Relaxed structures from a DFT study of an O vacancy near the interface of amorphous HfO2 on amorphous InGaZn4O7

They can include metastable forms and reference structures, such as a clean host or a free molecule. Learned potentials proposed many of the starting structures, and made any amorphous part.

A reaction's end (Ga11H2Hf40In11O156Zn44), relaxed in r2SCAN:
264
Lattice="11 0 0 0 11 0 0 0 26.5684" pbc="T T T"
O 4.371 8.6 0.132
O 10.934 7.105 0.542
O 2.934 6.459 0.659
In 1.434 2.511 0.848
O 6.744 8.954 0.923
O 9.69 9.483 0.86
Zn 0.122 10.778 1.043
Zn 7.303 7.094 1.098
O 6.138 5.536 1.319
Zn 5.87 1.776 1.423
Zn 2.835 8.358 1.436
O 1.84 9.96 1.44
O 1.256 4.474 1.482
O 5.142 10.965 1.508
In 7.964 10.497 1.585
O 10.828 1.557 2.024
Zn 4.397 6.019 1.992
Zn 3.295 0.059 2.133
Zn 10.153 7.925 2.157
O 7.766 1.429 2.314
O 2.588 1.853 2.479
Zn 5.494 9.143 2.509
O 5.356 3.212 2.583
O 8.872 4.108 2.629
Zn 6.89 4.322 2.669
Ga 9.271 2.344 2.768
O 8.408 7.251 2.761
O 4.184 7.807 2.881
Zn 1.445 5.181 3.223
O 3.422 5.423 3.633
O 0.101 6.545 3.631
O 7.017 9.955 3.575
Zn 0.954 1.833 3.724
In 3.7 3.203 3.751
O 10.214 9.211 3.879
O 3.97 10.615 3.986
In 9.026 5.69 4.061
Zn 5.771 0.256 4.38
O 1.681 3.523 4.445
Zn 8.191 8.677 4.401
O 9.928 1.886 4.514
O 7.071 4.848 4.582
Ga 3.539 7.065 4.628
O 2.16 8.409 4.599
Ga 0.376 8.009 4.74
Zn 10.126 10.95 4.758
O 1.253 0.34 5.141
O 4.993 2.088 5.077
Ga 2.735 10.082 5.179
Zn 6.35 3.366 5.512
O 8.181 7.185 5.627
O 4.991 7.429 5.693
O 10.019 4.968 5.803
Zn 1.027 4.69 5.919
Zn 6.448 6.181 5.93
Zn 9.547 3.08 6.098
O 8.942 10.404 6.179
O 2.358 6.083 6.27
O 6.047 10.862 6.364
O 10.993 7.987 6.52
Ga 1.17 1.403 6.697
Zn 5.367 9.011 6.748
Zn 4.642 1.237 6.786
O 7.776 2.428 6.752
O 5.46 4.632 6.917
O 3.413 9.701 6.864
Ga 7.707 0.508 6.959
O 0.412 3.044 6.975
In 9.44 6.598 7.218
O 2.829 1.227 7.472
Zn 3.746 5.348 7.472
Zn 10.243 9.588 7.471
O 0.123 0.344 7.787
Zn 1.625 7.317 7.799
O 7.866 5.443 8.152
O 6.366 8.299 8.324
In 6.651 3.648 8.43
O 5.279 2.022 8.484
O 0.131 5.938 8.454
Ga 2.656 10.397 8.468
Zn 0.71 4.014 8.732
O 7.702 0.242 8.772
O 9.421 8.329 8.828
O 1.401 9.03 8.819
O 2.687 4.154 8.857
O 3.447 6.873 8.885
Zn 3.344 2.345 9.192
Zn 4.634 8.311 9.408
Ga 0.315 0.951 9.528
Zn 5.735 0.522 9.598
In 6.779 6.451 9.61
O 4.219 10.202 9.583
In 7.704 9.324 9.826
O 2.102 0.659 9.872
O 0.038 2.67 9.965
H 9.884 4.465 10.044
O 5.406 4.882 10.036
Ga 10.197 6.019 10.125
O 7.413 3.102 10.423
In 10.973 8.945 10.421
O 10.125 10.917 10.41
Zn 8.229 1.308 10.472
In 3.352 5.449 10.459
O 6.053 7.998 10.835
O 4.08 2.118 11.03
O 8.443 6.212 10.953
O 6.864 10.974 11.107
O 0.398 6.97 11.155
Zn 5.621 3.331 11.375
Zn 8.573 4.302 11.522
O 8.955 8.922 11.537
In 3.346 10.949 11.527
Zn 10.761 2.697 11.887
O 1.576 9.706 11.903
O 2.233 4.595 12.057
O 3.749 6.84 12.11
H 10.438 4.305 12.211
Zn 2.111 7.894 12.166
O 9.095 1.611 12.295
Zn 9.449 10.666 12.28
Zn 2.733 2.658 12.374
Zn 8.352 7.413 12.575
Ga 5.195 7.935 12.551
O 4.705 9.71 12.595
O 1.031 1.787 12.998
Zn 0.498 5.508 12.993
Zn 6.367 10.783 12.962
O 5.143 4.026 13.157
O 3.72 0.921 13.442
O 6.578 7.05 13.417
O 8.212 4.13 13.466
Zn 3.462 5.117 13.606
Zn 1.06 10.869 13.723
O 6.541 1.639 13.765
O 9.63 6.629 13.847
O 1.42 7.116 13.775
Ga 8.268 2.309 13.854
Zn 6.519 5.099 13.909
O 10.236 9.968 13.892
Zn 10.779 8.124 14.342
O 7.164 9.598 14.291
O 2.954 3.205 14.364
Zn 4.087 10.255 14.614
Hf 4.803 2.243 14.667
O 10.949 4.276 14.687
O 4.524 8.204 14.742
O 2.186 9.728 14.889
Hf 1.147 2.699 14.997
O 9.31 1.517 15.155
Hf 9.294 5.257 15.346
O 3.109 5.747 15.44
Hf 2.594 7.706 15.43
Hf 8.752 10.319 15.372
Hf 6.512 7.833 15.53
O 0.974 0.868 15.639
O 7.265 5.879 15.585
O 4.775 0.684 16.004
O 5.094 3.751 16.039
O 8.489 8.319 16.086
O 8.197 3.737 16.176
O 0.656 7.927 16.163
O 7.549 0.452 16.548
O 10.252 9.986 16.632
O 1.866 3.296 16.814
Hf 1.316 10.273 16.882
O 5.385 6.558 17.011
O 5.894 9.094 17.019
Hf 3.395 4.635 17.128
O 9.813 6.015 17.124
Hf 8.745 2.063 17.201
O 2.911 8.774 17.192
Hf 6.601 4.698 17.353
Hf 10.107 8.019 17.472
Hf 5.849 0.065 17.663
O 10.251 3.506 18.046
O 1.953 0.684 18.107
Hf 4.479 7.917 18.191
O 10.152 1.021 18.294
O 7.25 2.843 18.303
O 2.979 6.228 18.324
Hf 0.909 2.293 18.516
O 4.894 4.26 18.502
O 0.339 9.375 18.649
O 7.678 5.782 18.721
O 8.747 8.649 18.912
O 7.481 0.262 19.014
O 4.725 9.875 18.965
O 5.088 1.485 19.206
O 2.308 3.795 19.224
Hf 9.557 5.093 19.18
O 0.271 6.823 19.309
Hf 9.351 10.593 19.563
O 5.629 7.407 19.835
Hf 4.182 3.222 20.088
Hf 1.829 5.662 20.089
Hf 7.197 1.971 20.305
Hf 7.653 7.685 20.302
O 8.64 3.614 20.366
Hf 1.062 8.763 20.385
O 0.618 1.984 20.516
O 2.737 7.556 20.631
O 2.385 10.3 20.576
Hf 4.345 10.961 20.556
O 10.931 4.656 20.737
O 8.97 1.104 20.844
O 8.961 6.383 20.932
O 5.892 3.401 21.107
O 10.865 10.332 21.053
O 3.323 1.659 21.184
O 3.568 4.991 21.194
O 8.34 9.499 21.282
O 6.15 0.507 21.431
Hf 9.997 2.725 21.569
Hf 4.676 7.358 21.672
Hf 1.571 0.708 21.845
O 4.694 9.428 21.888
O 10.94 7.967 22.06
O 6.694 7.972 22.163
O 1.391 5.92 22.312
Hf 10.203 5.88 22.47
O 5.736 5.866 22.645
O 7.851 2.522 22.67
Hf 6.572 10.027 22.72
Hf 9.872 9.855 22.847
O 10.822 1.137 22.945
O 1.723 3.231 22.952
Hf 6.531 4.048 22.973
O 1.615 9.707 23.014
Hf 2.941 4.66 23.141
O 10.29 3.926 23.204
O 8.264 5.469 23.442
O 3.557 7.268 23.366
Hf 1.526 7.693 23.46
O 4.611 3.463 23.628
O 8.267 10.871 23.557
O 2.34 0.977 23.793
O 8.821 8.248 23.776
Hf 7.091 7.059 24.093
O 5.709 0.576 24.229
Hf 0.525 2.452 24.487
O 10.943 6.703 24.473
O 6.04 8.872 24.506
Hf 7.742 1.491 24.656
O 10.756 9.667 24.742
Hf 4.042 1.869 24.852
Zn 9.124 4.125 24.899
O 2.443 5.656 24.858
O 7.165 3.561 24.975
Hf 1.819 10.412 25.018
O 9.528 2.08 25.108
O 5.581 6.097 25.255
O 2.123 8.389 25.286
Hf 3.892 7.141 25.476
O 2.381 2.898 25.591
Hf 9.829 8.084 25.636
O 10.971 4.089 25.743
O 3.647 0.01 25.763
O 8.165 6.99 25.91
O 0.794 0.874 26.051
Hf 5.54 10.166 26.061
O 7.27 0.369 26.315
Zn 5.883 4.386 26.264
O 5.093 2.588 26.374
Hf 1.075 5.632 26.403

A reaction's end (Ga11H2Hf40In11O156Zn44), relaxed in HSE06:
264
Lattice="11 0 0 0 11 0 0 0 26.5684" pbc="T T T"
O 4.385 8.603 0.07
O 10.952 7.111 0.522
O 2.953 6.44 0.602
In 1.484 2.51 0.847
O 6.744 8.949 0.905
O 9.694 9.486 0.871
Zn 0.117 10.798 1.038
Zn 7.314 7.081 1.076
O 6.138 5.532 1.293
O 1.873 9.979 1.275
Zn 5.872 1.758 1.43
O 1.277 4.466 1.441
Zn 2.853 8.356 1.388
O 5.145 10.944 1.512
In 7.958 10.47 1.591
O 10.844 1.565 2.001
Zn 4.387 5.983 1.967
Zn 3.295 0.033 2.144
Zn 10.15 7.897 2.163
O 7.772 1.388 2.304
O 2.599 1.83 2.464
O 5.323 3.212 2.538
Zn 5.507 9.101 2.508
O 8.86 4.057 2.586
Zn 6.874 4.296 2.641
O 8.408 7.206 2.722
Ga 9.27 2.303 2.766
O 4.164 7.784 2.822
Zn 1.424 5.124 3.211
O 3.405 5.382 3.584
O 0.078 6.487 3.609
O 7.01 9.909 3.575
Zn 0.946 1.79 3.703
In 3.706 3.177 3.748
O 10.208 9.142 3.897
In 9.014 5.631 4.003
O 3.928 10.552 4.013
Zn 5.742 0.19 4.392
O 1.688 3.474 4.436
Zn 8.197 8.634 4.417
O 9.916 1.812 4.504
O 7.071 4.786 4.548
O 2.128 8.343 4.522
Ga 3.522 7.011 4.577
Ga 0.354 7.926 4.742
Zn 10.095 10.875 4.828
O 5.003 2.04 5.024
O 1.208 0.272 5.091
Ga 2.671 10.003 5.174
Zn 6.385 3.294 5.486
O 8.193 7.091 5.57
O 4.995 7.386 5.601
O 10.034 4.866 5.717
Zn 1.05 4.645 5.923
Zn 6.423 6.098 5.9
Zn 9.552 2.996 6.106
O 2.382 6.073 6.22
O 8.918 10.226 6.224
O 5.98 10.8 6.392
Ga 1.145 1.385 6.608
O 0.06 7.872 6.552
O 7.761 2.307 6.737
Zn 5.297 8.937 6.699
Zn 4.647 1.276 6.76
Ga 7.695 0.384 6.947
O 5.382 4.541 6.869
O 3.155 9.418 6.901
O 0.447 3.027 7.011
In 9.431 6.416 7.108
O 2.806 1.079 7.333
Zn 3.695 5.292 7.467
Zn 1.929 7.654 7.553
Zn 10.335 9.462 7.55
O 10.948 0.423 7.66
O 7.765 5.347 8.014
O 6.286 8.28 8.283
In 6.605 3.561 8.368
O 5.168 1.998 8.517
Ga 2.564 10.47 8.451
O 10.742 5.68 8.607
O 7.671 0.153 8.786
Zn 0.639 4.009 8.823
O 9.31 8.093 8.808
O 1.186 9.217 8.836
O 2.618 4.196 8.901
O 3.399 6.983 8.866
Zn 3.279 2.381 9.177
Ga 0.172 1.12 9.327
In 6.723 6.387 9.44
Zn 4.631 8.395 9.428
Zn 5.735 0.44 9.504
O 4.105 10.272 9.556
O 1.974 0.843 9.765
In 7.687 9.251 9.762
Ga 10.02 6.698 9.924
O 5.328 4.9 10.005
O 10.754 2.762 10.051
O 7.298 3.025 10.403
In 3.3 5.582 10.434
O 10.167 0.148 10.532
Zn 8.15 1.248 10.527
In 0.169 9.288 10.736
O 6.198 7.93 10.755
O 8.517 6.05 10.86
O 3.894 2.229 11.121
O 0.346 7.209 11.075
O 6.739 10.949 11.148
Zn 5.495 3.401 11.355
O 9.01 8.878 11.428
In 3.386 0.141 11.503
Zn 8.354 4.224 11.453
Zn 10.667 1.784 11.8
H 10.685 4.222 11.797
O 1.667 9.992 12.038
O 2.09 4.826 12.059
O 3.926 6.734 12.188
Zn 2.498 2.925 12.276
O 4.401 9.418 12.31
O 8.892 1.48 12.445
Ga 5.384 7.885 12.419
H 10.392 4.266 12.498
Zn 8.484 7.32 12.498
Zn 2.722 8.39 12.489
Zn 8.772 10.435 12.544
Zn 0.665 6.098 12.679
Zn 6.098 0.117 12.997
O 1.075 1.773 13.037
O 5.163 4.111 13.183
O 8.309 4.2 13.417
O 4.223 0.731 13.465
O 6.72 7.171 13.462
Zn 3.507 5.225 13.574
O 1.609 7.469 13.736
O 9.856 6.628 13.752
Zn 1.019 10.875 13.836
Zn 6.579 5.138 13.885
O 10.236 9.987 13.88
O 6.595 1.895 13.967
Ga 8.336 2.4 13.995
O 7.382 9.996 13.99
O 2.977 3.144 14.249
Zn 10.839 8.213 14.407
Hf 4.837 2.376 14.735
O 10.85 4.151 14.723
O 4.578 8.349 14.853
Zn 4.124 10.333 14.889
Hf 1.166 2.727 15.007
O 2.217 9.824 15.039
O 9.386 1.541 15.247
Hf 9.334 5.28 15.293
O 3.103 5.794 15.435
Hf 8.805 10.374 15.423
Hf 2.629 7.758 15.528
O 7.275 5.882 15.58
Hf 6.492 7.809 15.611
O 0.991 0.934 15.722
O 8.454 8.383 16.003
O 4.787 0.836 16.137
O 8.219 3.746 16.137
O 5.091 3.876 16.081
O 0.698 7.82 16.184
O 7.596 0.483 16.599
O 10.346 9.926 16.63
O 1.923 3.358 16.787
O 5.43 6.652 17.022
O 5.941 9.178 17.046
Hf 1.361 10.352 16.983
O 9.775 6.038 17.076
Hf 8.801 2.113 17.237
Hf 3.409 4.721 17.165
O 2.941 8.874 17.27
Hf 6.648 4.728 17.372
Hf 10.18 8.002 17.518
Hf 5.901 0.157 17.719
O 10.27 3.532 18.06
O 2.026 0.765 18.174
Hf 4.532 8.027 18.224
O 10.225 1.021 18.281
O 7.294 2.93 18.314
O 3.013 6.34 18.322
Hf 0.95 2.362 18.512
O 4.929 4.353 18.516
O 7.705 5.859 18.72
O 0.425 9.348 18.7
O 8.78 8.712 18.89
O 7.532 0.368 19.048
O 4.779 9.96 19.01
O 5.147 1.565 19.245
O 2.343 3.895 19.174
Hf 9.586 5.153 19.174
O 0.206 6.742 19.176
Hf 9.372 10.65 19.601
O 5.654 7.476 19.848
Hf 4.219 3.308 20.093
Hf 1.819 5.731 20.084
Hf 7.692 7.741 20.292
Hf 7.238 2.058 20.356
O 8.674 3.686 20.39
O 0.662 2.071 20.504
Hf 1.152 8.921 20.481
Hf 4.406 0.062 20.6
O 10.959 4.711 20.733
O 2.735 7.608 20.662
O 2.446 10.421 20.652
O 9.02 1.188 20.847
O 8.99 6.441 20.923
O 5.916 3.493 21.108
O 10.897 10.433 21.073
O 3.379 1.761 21.201
O 3.537 5.003 21.202
O 8.391 9.554 21.274
O 6.202 0.572 21.454
Hf 10.046 2.8 21.567
Hf 4.716 7.433 21.694
Hf 1.608 0.85 21.889
O 4.746 9.496 21.898
O 10.982 8.003 22.027
O 6.738 8.028 22.15
O 1.4 5.935 22.304
Hf 10.201 5.935 22.48
O 5.757 5.933 22.625
O 7.826 2.572 22.657
Hf 6.63 10.07 22.727
O 1.689 3.165 22.905
Hf 9.938 9.903 22.879
O 10.838 1.194 22.955
Hf 6.534 4.111 22.987
O 1.567 9.726 23.018
Hf 2.889 4.621 23.12
O 10.292 3.989 23.199
O 8.268 5.515 23.427
O 3.584 7.343 23.365
Hf 1.551 7.703 23.456
O 4.601 3.507 23.62
O 8.316 10.922 23.555
O 2.391 0.962 23.809
O 8.867 8.293 23.766
Hf 7.122 7.112 24.09
O 5.742 0.612 24.216
O 10.95 6.744 24.444
Hf 0.503 2.47 24.524
O 6.104 8.926 24.486
Hf 7.736 1.518 24.663
Hf 4.068 1.885 24.848
O 2.43 5.685 24.795
O 10.769 9.719 24.785
Zn 9.126 4.164 24.894
O 7.181 3.594 24.964
O 9.524 2.12 25.113
Hf 1.85 10.421 25.058
O 5.613 6.122 25.221
O 2.126 8.392 25.276
Hf 3.908 7.133 25.448
O 2.392 2.934 25.564
Hf 9.854 8.117 25.645
O 10.971 4.128 25.714
O 3.686 0.04 25.757
O 8.193 7.02 25.889
O 0.81 0.917 26.037
Hf 5.563 10.177 26.068
O 7.291 0.371 26.307
Zn 5.898 4.397 26.257
O 5.129 2.586 26.353
Hf 1.094 5.642 26.386

A reaction's end (Ga11H2Hf40In11O156Zn44), relaxed in HSE06:
264
Lattice="11 0 0 0 11 0 0 0 26.5684" pbc="T T T"
O 4.386 8.602 0.091
O 10.939 7.12 0.546
O 2.936 6.47 0.622
In 1.488 2.528 0.824
O 6.756 8.963 0.911
O 9.699 9.503 0.888
Zn 0.135 10.805 1.041
Zn 7.333 7.102 1.108
O 6.153 5.552 1.315
Zn 5.899 1.783 1.416
O 1.282 4.482 1.436
Zn 2.85 8.375 1.398
O 1.857 9.98 1.413
O 5.159 10.969 1.508
In 7.964 10.502 1.577
O 10.869 1.596 2.011
Zn 4.406 6.046 1.958
Zn 3.31 0.071 2.13
Zn 10.148 7.925 2.177
O 7.824 1.428 2.289
O 2.628 1.88 2.446
Zn 5.518 9.145 2.499
O 5.409 3.219 2.584
O 8.892 4.128 2.677
Zn 6.912 4.37 2.692
Ga 9.303 2.368 2.756
O 8.416 7.243 2.788
O 4.191 7.824 2.853
Zn 1.467 5.177 3.182
O 3.447 5.425 3.587
O 0.11 6.509 3.65
O 7.024 9.951 3.57
Zn 0.989 1.855 3.701
In 3.738 3.221 3.715
O 10.244 9.181 3.906
O 3.951 10.622 3.999
In 9.037 5.707 4.118
Zn 5.757 0.218 4.398
O 1.726 3.536 4.414
Zn 8.201 8.689 4.446
O 9.959 1.901 4.499
O 7.088 4.884 4.611
Ga 3.582 7.053 4.596
O 2.17 8.381 4.573
Zn 10.127 10.962 4.701
Ga 0.391 7.964 4.753
O 5.014 2.103 5.035
O 1.246 0.319 5.096
Ga 2.721 10.055 5.168
Zn 6.368 3.38 5.5
O 8.252 7.193 5.68
O 5.029 7.409 5.669
Zn 1.046 4.704 5.885
O 10.038 4.977 5.854
Zn 6.498 6.173 6.033
Zn 9.568 3.078 6.104
O 8.867 10.421 6.069
O 2.383 6.109 6.206
O 5.986 10.855 6.386
Ga 1.158 1.381 6.641
O 0.063 7.954 6.553
O 7.766 2.43 6.74
Zn 4.657 1.326 6.754
Zn 5.304 8.964 6.814
Ga 7.667 0.513 6.924
O 0.478 3.045 6.939
O 5.396 4.567 6.903
O 3.298 9.523 6.87
In 9.462 6.585 7.318
Zn 10.187 9.612 7.312
O 2.834 1.136 7.358
Zn 3.726 5.367 7.455
Zn 1.967 7.685 7.541
O 10.995 0.415 7.698
O 7.705 5.496 8.063
In 6.588 3.67 8.434
O 6.255 8.303 8.408
O 5.209 2.058 8.491
Ga 2.681 10.489 8.457
O 7.655 0.256 8.73
Zn 0.672 3.984 8.724
O 10.756 5.696 8.724
O 9.333 8.462 8.693
O 1.386 9.197 8.731
O 3.453 6.911 8.768
O 2.641 4.197 8.907
Zn 3.301 2.391 9.203
Ga 0.255 1.036 9.423
Zn 5.721 0.536 9.548
O 4.18 10.238 9.611
In 6.833 6.454 9.653
Zn 4.583 8.293 9.651
O 2.054 0.82 9.775
In 7.631 9.352 9.78
O 10.799 2.712 9.9
O 5.395 4.943 10.078
In 10.849 9.104 10.161
O 10.097 0.036 10.416
O 7.332 3.068 10.413
In 3.345 5.569 10.424
Zn 8.213 1.283 10.483
Ga 10.443 6.056 10.486
O 8.6 6.012 10.923
O 6.263 7.99 10.921
O 0.535 7.422 10.996
O 4.029 2.15 11.052
O 6.822 10.977 11.064
Zn 5.549 3.364 11.381
H 0.228 5.018 11.414
O 8.94 8.883 11.429
In 3.389 0.054 11.532
Zn 8.461 4.159 11.605
O 3.754 7.347 11.571
Zn 10.594 2.443 11.844
O 1.637 9.998 11.965
Zn 2.045 8.129 12.069
H 9.947 3.86 12.197
O 2.481 4.733 12.167
Zn 9.409 10.522 12.309
O 8.94 1.403 12.409
Zn 2.707 2.716 12.414
Zn 8.307 7.385 12.49
Ga 5.192 8.015 12.578
O 4.773 9.813 12.623
O 1.003 1.873 12.989
Zn 6.441 10.827 12.961
Zn 0.714 5.486 13.06
O 5.144 3.986 13.216
O 6.553 7.029 13.4
O 3.732 0.99 13.465
O 8.115 4.095 13.594
O 1.499 7.189 13.682
Zn 1.088 10.884 13.705
Zn 3.518 4.969 13.839
O 9.582 6.655 13.809
O 6.531 1.61 13.875
Ga 8.25 2.272 13.935
O 10.252 9.943 13.936
Zn 6.475 5.111 13.967
Zn 10.784 8.085 14.305
O 7.239 9.596 14.288
O 2.896 3.165 14.445
O 10.974 4.342 14.541
O 4.541 8.148 14.627
Zn 4.092 10.29 14.573
Hf 4.789 2.232 14.719
O 2.234 9.746 14.909
Hf 1.058 2.679 15.004
O 9.383 1.609 15.234
Hf 9.262 5.248 15.272
Hf 2.612 7.73 15.378
Hf 8.81 10.291 15.438
O 3.052 5.758 15.524
Hf 6.555 7.864 15.508
O 0.981 0.835 15.611
O 7.27 5.917 15.599
O 4.765 0.682 16.039
O 5.043 3.793 16.069
O 0.671 7.911 16.107
O 8.508 8.339 16.125
O 8.176 3.778 16.24
O 7.579 0.462 16.557
O 10.295 9.961 16.72
O 1.775 3.308 16.818
Hf 1.353 10.248 16.873
O 9.8 5.991 17.044
O 5.402 6.589 17.004
O 5.886 9.115 16.984
O 2.955 8.746 17.146
Hf 8.74 2.098 17.246
Hf 3.339 4.624 17.203
Hf 6.593 4.74 17.366
Hf 10.188 7.952 17.499
Hf 5.86 0.072 17.663
O 1.942 0.679 18.098
O 10.237 3.493 18.06
Hf 4.501 7.929 18.172
O 10.145 1.017 18.323
O 7.234 2.875 18.335
O 2.985 6.245 18.39
Hf 0.893 2.278 18.516
O 4.888 4.292 18.519
O 0.532 9.221 18.634
O 7.695 5.84 18.727
O 8.826 8.646 18.938
O 7.469 0.288 19.027
O 4.734 9.891 18.964
O 5.093 1.502 19.213
O 2.317 3.81 19.186
Hf 9.572 5.106 19.164
O 0.177 6.652 19.187
Hf 9.307 10.612 19.59
O 5.627 7.424 19.838
Hf 4.187 3.247 20.098
Hf 1.797 5.667 20.096
Hf 7.194 2.011 20.323
Hf 7.669 7.671 20.278
O 8.639 3.633 20.387
O 0.617 2.013 20.519
Hf 1.127 8.872 20.455
O 2.417 10.375 20.637
Hf 4.38 10.997 20.562
O 2.688 7.55 20.706
O 10.919 4.654 20.759
O 8.956 1.132 20.859
O 8.957 6.381 20.943
O 10.85 10.37 21.035
O 5.89 3.431 21.117
O 3.352 1.697 21.188
O 3.51 4.941 21.223
O 8.333 9.519 21.284
O 6.161 0.532 21.446
Hf 9.993 2.748 21.573
Hf 4.695 7.381 21.683
Hf 1.588 0.804 21.878
O 4.737 9.441 21.87
O 10.955 7.952 22.035
O 6.72 7.966 22.152
O 1.373 5.883 22.335
Hf 10.187 5.888 22.476
O 5.731 5.885 22.644
O 7.827 2.542 22.683
Hf 6.624 10.018 22.69
O 1.664 3.126 22.899
Hf 9.919 9.868 22.866
O 10.821 1.136 22.969
Hf 6.51 4.069 22.989
O 1.519 9.707 23
Hf 2.866 4.575 23.142
O 10.27 3.935 23.215
O 3.575 7.335 23.369
Hf 1.538 7.673 23.442
O 8.256 5.482 23.455
O 4.583 3.47 23.625
O 8.291 10.881 23.556
O 2.414 0.929 23.784
O 8.852 8.263 23.776
Hf 7.108 7.084 24.1
O 5.718 0.611 24.247
Hf 0.47 2.462 24.515
O 10.952 6.729 24.477
O 6.087 8.909 24.483
Hf 7.732 1.494 24.642
O 2.434 5.678 24.814
O 10.747 9.71 24.785
Hf 4.06 1.86 24.859
Zn 9.096 4.144 24.906
O 7.144 3.563 24.978
Hf 1.823 10.416 25.012
O 9.507 2.103 25.138
O 5.596 6.118 25.247
O 2.12 8.399 25.264
Hf 3.897 7.144 25.449
O 2.361 2.93 25.527
Hf 9.844 8.108 25.647
O 10.953 4.122 25.73
O 3.654 0.019 25.778
O 8.183 7.014 25.91
O 0.814 0.902 26.041
Hf 5.553 10.176 26.058
O 7.271 0.383 26.314
Zn 5.88 4.4 26.272
O 5.061 2.612 26.392
Hf 1.072 5.655 26.376
